Relaxed structures from a DFT study of Al(C2H5)Cl2 adsorbed on Al-terminated γ-TiAl(110)

They can include metastable forms and reference structures, such as a clean host or a free molecule. Learned potentials proposed many of the starting structures, and made any amorphous part.

A slab (Al49C2Cl2H5Ti36), relaxed in rev-vdW-DF2 with the first 48 atoms held:
94
Lattice="12.1905 0 0 -4.0635 11.2331 0 0 0 27.5" pbc="T T F"
Al 0 1.404 6
Al 4.064 1.404 6
Al 8.127 1.404 6
Al 0 4.212 6
Al 4.064 4.212 6
Al 8.127 4.212 6
Al 0 7.021 6
Al 4.064 7.021 6
Al 8.127 7.021 6
Al 0 9.829 6
Al 4.064 9.829 6
Al 8.127 9.829 6
Ti 2.032 0 7.404
Ti 6.095 0 7.404
Ti 10.159 0 7.404
Ti 2.032 2.808 7.404
Ti 6.095 2.808 7.404
Ti 10.159 2.808 7.404
Ti -2.032 5.617 7.404
Ti 2.032 5.617 7.404
Ti 6.095 5.617 7.404
Ti -2.032 8.425 7.404
Ti 2.032 8.425 7.404
Ti 6.095 8.425 7.404
Al 0 1.404 8.808
Al 4.064 1.404 8.808
Al 8.127 1.404 8.808
Al 0 4.212 8.808
Al 4.064 4.212 8.808
Al 8.127 4.212 8.808
Al 0 7.021 8.808
Al 4.064 7.021 8.808
Al 8.127 7.021 8.808
Al 0 9.829 8.808
Al 4.064 9.829 8.808
Al 8.127 9.829 8.808
Ti 2.032 0 10.212
Ti 6.095 0 10.212
Ti 10.159 0 10.212
Ti 2.032 2.808 10.212
Ti 6.095 2.808 10.212
Ti 10.159 2.808 10.212
Ti -2.032 5.617 10.212
Ti 2.032 5.617 10.212
Ti 6.095 5.617 10.212
Ti -2.032 8.425 10.212
Ti 2.032 8.425 10.212
Ti 6.095 8.425 10.212
Al -0.002 1.391 11.635
Al -0.001 4.211 11.624
Al 4.069 4.206 11.639
Al 8.121 4.205 11.636
Al 0.001 7.026 11.627
Al 4.061 7.017 11.634
Al 8.129 7.022 11.629
Al 0.005 9.834 11.627
Al 4.06 9.832 11.631
Al 8.124 9.832 11.638
Al 4.076 1.417 11.653
Al 8.117 1.414 11.652
Ti 1.999 2.8 13.039
Ti 10.188 2.797 13.039
Ti -2.015 5.619 13.034
Ti 2.009 5.617 13.037
Ti 6.099 5.615 13.036
Ti -2.03 8.43 13.035
Ti 2.031 8.434 13.034
Ti 6.095 8.417 13.041
Ti 2.058 0.004 13.062
Ti 6.101 0.019 13.066
Ti 10.128 0.002 13.067
Ti 6.097 2.814 13.17
Al 4.015 4.237 14.338
Al 8.178 4.233 14.332
Al 8.145 7.023 14.344
Al 0.003 9.811 14.346
Al -0.001 1.389 14.387
Al -0.004 4.21 14.371
Al 0 7.025 14.355
Al 4.052 7.011 14.355
Al 4.059 9.809 14.358
Al 8.126 9.831 14.361
Al 3.99 1.396 14.525
Al 8.192 1.401 14.539
Al 6.062 2.799 15.983
H 6.8 5.947 16.712
Cl 4.316 1.332 16.829
Cl 7.885 1.49 16.863
H 4.843 4.529 17.417
C 5.869 4.118 17.461
H 7.924 4.879 17.586
C 6.886 5.254 17.567
H 5.897 3.493 18.372
H 6.744 5.856 18.48

A slab (Al49C2Cl2H5Ti36), relaxed in rev-vdW-DF2 with the first 48 atoms held:
94
Lattice="12.1905 0 0 -4.0635 11.2331 0 0 0 27.5" pbc="T T F"
Al 0 1.404 6
Al 4.064 1.404 6
Al 8.127 1.404 6
Al 0 4.212 6
Al 4.064 4.212 6
Al 8.127 4.212 6
Al 0 7.021 6
Al 4.064 7.021 6
Al 8.127 7.021 6
Al 0 9.829 6
Al 4.064 9.829 6
Al 8.127 9.829 6
Ti 2.032 0 7.404
Ti 6.095 0 7.404
Ti 10.159 0 7.404
Ti 2.032 2.808 7.404
Ti 6.095 2.808 7.404
Ti 10.159 2.808 7.404
Ti -2.032 5.617 7.404
Ti 2.032 5.617 7.404
Ti 6.095 5.617 7.404
Ti -2.032 8.425 7.404
Ti 2.032 8.425 7.404
Ti 6.095 8.425 7.404
Al 0 1.404 8.808
Al 4.064 1.404 8.808
Al 8.127 1.404 8.808
Al 0 4.212 8.808
Al 4.064 4.212 8.808
Al 8.127 4.212 8.808
Al 0 7.021 8.808
Al 4.064 7.021 8.808
Al 8.127 7.021 8.808
Al 0 9.829 8.808
Al 4.064 9.829 8.808
Al 8.127 9.829 8.808
Ti 2.032 0 10.212
Ti 6.095 0 10.212
Ti 10.159 0 10.212
Ti 2.032 2.808 10.212
Ti 6.095 2.808 10.212
Ti 10.159 2.808 10.212
Ti -2.032 5.617 10.212
Ti 2.032 5.617 10.212
Ti 6.095 5.617 10.212
Ti -2.032 8.425 10.212
Ti 2.032 8.425 10.212
Ti 6.095 8.425 10.212
Al 0.002 1.407 11.633
Al 4.063 1.399 11.629
Al 8.126 1.404 11.633
Al -0.005 4.219 11.636
Al 4.064 4.213 11.625
Al 8.132 4.22 11.635
Al 4.065 7.034 11.636
Al -0.004 9.824 11.63
Al 4.065 9.826 11.639
Al 8.13 9.827 11.63
Al -0.012 7.01 11.652
Al 8.137 7.011 11.651
Ti 10.159 0.007 13.041
Ti 2.051 2.808 13.038
Ti 6.079 2.806 13.037
Ti 10.156 2.811 13.034
Ti 2.061 5.627 13.039
Ti 6.067 5.627 13.04
Ti -2.032 11.225 13.034
Ti 2.032 11.228 13.039
Ti -2.035 8.408 13.065
Ti 2.005 8.421 13.067
Ti 6.127 8.423 13.066
Ti 10.157 5.615 13.161
Al 0.045 4.191 14.33
Al 8.08 4.192 14.332
Al 0.01 1.414 14.353
Al 4.063 1.4 14.355
Al 8.117 1.405 14.357
Al 4.065 4.215 14.37
Al 4.065 7.035 14.387
Al -0.004 9.845 14.352
Al 4.066 9.827 14.362
Al 8.131 9.851 14.355
Al 0.066 7.025 14.529
Al 8.061 7.027 14.53
Al -2.032 5.629 15.978
Cl -0.257 6.993 16.853
Cl 8.385 6.991 16.855
H -1.159 3.517 17.102
H 9.277 3.528 17.111
C 10.16 4.164 17.323
C 10.168 4.589 18.794
H -1.128 5.183 19.037
H 9.291 5.206 19.041
H 10.159 3.72 19.471

A slab (Al49C2Cl2H5Ti36), relaxed in rev-vdW-DF2 with the first 48 atoms held:
94
Lattice="12.1905 0 0 -4.0635 11.2331 0 0 0 27.5" pbc="T T F"
Al 0 1.404 6
Al 4.064 1.404 6
Al 8.127 1.404 6
Al 0 4.212 6
Al 4.064 4.212 6
Al 8.127 4.212 6
Al 0 7.021 6
Al 4.064 7.021 6
Al 8.127 7.021 6
Al 0 9.829 6
Al 4.064 9.829 6
Al 8.127 9.829 6
Ti 2.032 0 7.404
Ti 6.095 0 7.404
Ti 10.159 0 7.404
Ti 2.032 2.808 7.404
Ti 6.095 2.808 7.404
Ti 10.159 2.808 7.404
Ti -2.032 5.617 7.404
Ti 2.032 5.617 7.404
Ti 6.095 5.617 7.404
Ti -2.032 8.425 7.404
Ti 2.032 8.425 7.404
Ti 6.095 8.425 7.404
Al 0 1.404 8.808
Al 4.064 1.404 8.808
Al 8.127 1.404 8.808
Al 0 4.212 8.808
Al 4.064 4.212 8.808
Al 8.127 4.212 8.808
Al 0 7.021 8.808
Al 4.064 7.021 8.808
Al 8.127 7.021 8.808
Al 0 9.829 8.808
Al 4.064 9.829 8.808
Al 8.127 9.829 8.808
Ti 2.032 0 10.212
Ti 6.095 0 10.212
Ti 10.159 0 10.212
Ti 2.032 2.808 10.212
Ti 6.095 2.808 10.212
Ti 10.159 2.808 10.212
Ti -2.032 5.617 10.212
Ti 2.032 5.617 10.212
Ti 6.095 5.617 10.212
Ti -2.032 8.425 10.212
Ti 2.032 8.425 10.212
Ti 6.095 8.425 10.212
Al 0.006 1.409 11.628
Al 4.06 1.407 11.631
Al 8.125 1.407 11.638
Al 8.126 4.199 11.635
Al 0.005 7.014 11.64
Al 4.058 7.013 11.636
Al 8.127 7.02 11.624
Al -0.002 9.825 11.634
Al 4.065 9.83 11.629
Al 8.128 9.834 11.628
Al 0.013 4.225 11.653
Al 4.053 4.223 11.652
Ti 2.032 0.009 13.034
Ti 10.16 0.005 13.035
Ti 6.125 5.606 13.039
Ti 10.127 5.608 13.039
Ti -2.054 8.425 13.037
Ti 2.035 8.423 13.036
Ti 6.113 8.427 13.034
Ti 2.031 11.225 13.041
Ti 2.038 2.827 13.066
Ti 6.065 2.81 13.067
Ti 10.184 2.812 13.062
Ti 2.034 5.622 13.17
Al 0.004 1.386 14.346
Al -0.048 7.045 14.339
Al 4.115 7.041 14.332
Al 4.081 9.831 14.344
Al 4.059 1.384 14.359
Al 8.126 1.405 14.361
Al 8.126 4.198 14.387
Al 8.124 7.019 14.371
Al -0.011 9.819 14.356
Al 8.127 9.834 14.354
Al -0.073 4.204 14.525
Al 4.129 4.209 14.538
Al 2.002 5.605 15.985
H 2.781 8.741 16.726
Cl 0.252 4.143 16.829
Cl 3.824 4.292 16.861
H 0.803 7.348 17.423
C 1.823 6.921 17.466
H 3.889 7.651 17.594
C 2.857 8.042 17.577
H 1.841 6.292 18.375
H 2.724 8.641 18.494

A slab (Al49C2Cl2H5Ti36), relaxed in rev-vdW-DF2 with the first 48 atoms held:
94
Lattice="12.1905 0 0 -4.0635 11.2331 0 0 0 27.5" pbc="T T F"
Al 0 1.404 6
Al 4.064 1.404 6
Al 8.127 1.404 6
Al 0 4.212 6
Al 4.064 4.212 6
Al 8.127 4.212 6
Al 0 7.021 6
Al 4.064 7.021 6
Al 8.127 7.021 6
Al 0 9.829 6
Al 4.064 9.829 6
Al 8.127 9.829 6
Ti 2.032 0 7.404
Ti 6.095 0 7.404
Ti 10.159 0 7.404
Ti 2.032 2.808 7.404
Ti 6.095 2.808 7.404
Ti 10.159 2.808 7.404
Ti -2.032 5.617 7.404
Ti 2.032 5.617 7.404
Ti 6.095 5.617 7.404
Ti -2.032 8.425 7.404
Ti 2.032 8.425 7.404
Ti 6.095 8.425 7.404
Al 0 1.404 8.808
Al 4.064 1.404 8.808
Al 8.127 1.404 8.808
Al 0 4.212 8.808
Al 4.064 4.212 8.808
Al 8.127 4.212 8.808
Al 0 7.021 8.808
Al 4.064 7.021 8.808
Al 8.127 7.021 8.808
Al 0 9.829 8.808
Al 4.064 9.829 8.808
Al 8.127 9.829 8.808
Ti 2.032 0 10.212
Ti 6.095 0 10.212
Ti 10.159 0 10.212
Ti 2.032 2.808 10.212
Ti 6.095 2.808 10.212
Ti 10.159 2.808 10.212
Ti -2.032 5.617 10.212
Ti 2.032 5.617 10.212
Ti 6.095 5.617 10.212
Ti -2.032 8.425 10.212
Ti 2.032 8.425 10.212
Ti 6.095 8.425 10.212
Al -0.003 1.402 11.628
Al 4.065 1.403 11.634
Al 8.127 1.409 11.628
Al -0.004 4.214 11.627
Al 4.062 4.214 11.638
Al 8.131 4.219 11.631
Al 4.062 7.007 11.635
Al -0.005 9.822 11.639
Al 4.063 9.828 11.624
Al 8.133 9.821 11.636
Al -0.011 7.032 11.652
Al 8.139 7.032 11.652
Ti 6.115 0.002 13.038
Ti 10.139 0 13.034
Ti 2.03 2.798 13.04
Ti 6.097 2.813 13.04
Ti 10.157 2.818 13.031
Ti 2.063 8.416 13.04
Ti 6.065 8.413 13.039
Ti -2.032 11.23 13.036
Ti -2.03 5.637 13.066
Ti 2.001 5.616 13.061
Ti 6.121 5.62 13.068
Ti -2.031 8.43 13.17
Al -0.02 1.397 14.34
Al -0.003 4.187 14.349
Al 8.076 9.849 14.331
Al 0.049 9.852 14.339
Al 4.074 1.402 14.359
Al 8.13 1.409 14.355
Al 4.06 4.213 14.362
Al 8.132 4.199 14.354
Al 4.06 7.005 14.387
Al 4.065 9.826 14.371
Al 0.075 7.01 14.527
Al 8.062 7.019 14.536
Al -2.002 8.411 15.985
H 1.23 0.296 16.741
Cl -0.249 6.955 16.832
Cl 8.37 7.092 16.86
H -0.826 10.174 17.421
C -1.837 9.726 17.468
H 8.274 10.412 17.604
C -2.893 10.824 17.588
H -1.838 9.095 18.376
H 1.292 0.188 18.507

A slab (Al49C2Cl2H5Ti36), relaxed in rev-vdW-DF2 with the first 48 atoms held:
94
Lattice="12.1905 0 0 -4.0635 11.2331 0 0 0 27.5" pbc="T T F"
Al 0 1.404 6
Al 4.064 1.404 6
Al 8.127 1.404 6
Al 0 4.212 6
Al 4.064 4.212 6
Al 8.127 4.212 6
Al 0 7.021 6
Al 4.064 7.021 6
Al 8.127 7.021 6
Al 0 9.829 6
Al 4.064 9.829 6
Al 8.127 9.829 6
Ti 2.032 0 7.404
Ti 6.095 0 7.404
Ti 10.159 0 7.404
Ti 2.032 2.808 7.404
Ti 6.095 2.808 7.404
Ti 10.159 2.808 7.404
Ti -2.032 5.617 7.404
Ti 2.032 5.617 7.404
Ti 6.095 5.617 7.404
Ti -2.032 8.425 7.404
Ti 2.032 8.425 7.404
Ti 6.095 8.425 7.404
Al 0 1.404 8.808
Al 4.064 1.404 8.808
Al 8.127 1.404 8.808
Al 0 4.212 8.808
Al 4.064 4.212 8.808
Al 8.127 4.212 8.808
Al 0 7.021 8.808
Al 4.064 7.021 8.808
Al 8.127 7.021 8.808
Al 0 9.829 8.808
Al 4.064 9.829 8.808
Al 8.127 9.829 8.808
Ti 2.032 0 10.212
Ti 6.095 0 10.212
Ti 10.159 0 10.212
Ti 2.032 2.808 10.212
Ti 6.095 2.808 10.212
Ti 10.159 2.808 10.212
Ti -2.032 5.617 10.212
Ti 2.032 5.617 10.212
Ti 6.095 5.617 10.212
Ti -2.032 8.425 10.212
Ti 2.032 8.425 10.212
Ti 6.095 8.425 10.212
Al -0.001 1.406 11.627
Al 4.06 1.398 11.63
Al 8.134 1.404 11.643
Al 0.004 4.22 11.634
Al 4.058 4.211 11.627
Al 8.127 4.215 11.636
Al 0 7.026 11.644
Al 4.062 7.028 11.632
Al 8.129 7.016 11.639
Al -0.011 9.823 11.629
Al 4.072 9.842 11.641
Al 8.135 9.812 11.649
Ti 2.038 2.804 13.024
Ti 6.078 2.801 13.042
Ti 10.169 2.826 13.044
Ti 2.036 5.63 13.046
Ti 6.05 5.611 13.047
Ti 2.045 8.442 13.043
Ti -2.045 11.221 13.019
Ti 6.085 -0.001 13.055
Ti -1.989 5.629 13.081
Ti -2.038 8.379 13.137
Ti 6.085 8.434 13.059
Ti 6.146 11.23 13.083
Al 0.012 1.431 14.349
Al 8.105 4.204 14.333
Al 8.019 6.965 14.345
Al -0.013 9.838 14.341
Al 4.042 1.394 14.363
Al 8.135 1.409 14.359
Al 0.033 4.216 14.366
Al 4.046 4.206 14.365
Al 4.048 7.032 14.382
Al 4.072 9.844 14.379
Al 0.103 7.037 14.502
Al 8.139 9.833 14.525
Al -2.241 7.901 15.956
H 9.419 4.671 16.564
Cl -3.215 9.888 16.8
H 7.77 6.671 16.899
Cl -0.161 7.564 16.919
C 8.846 6.708 17.167
C 9.364 5.303 17.47
H -1.807 5.332 17.883
H 8.859 7.32 18.089
H 8.723 4.774 18.195
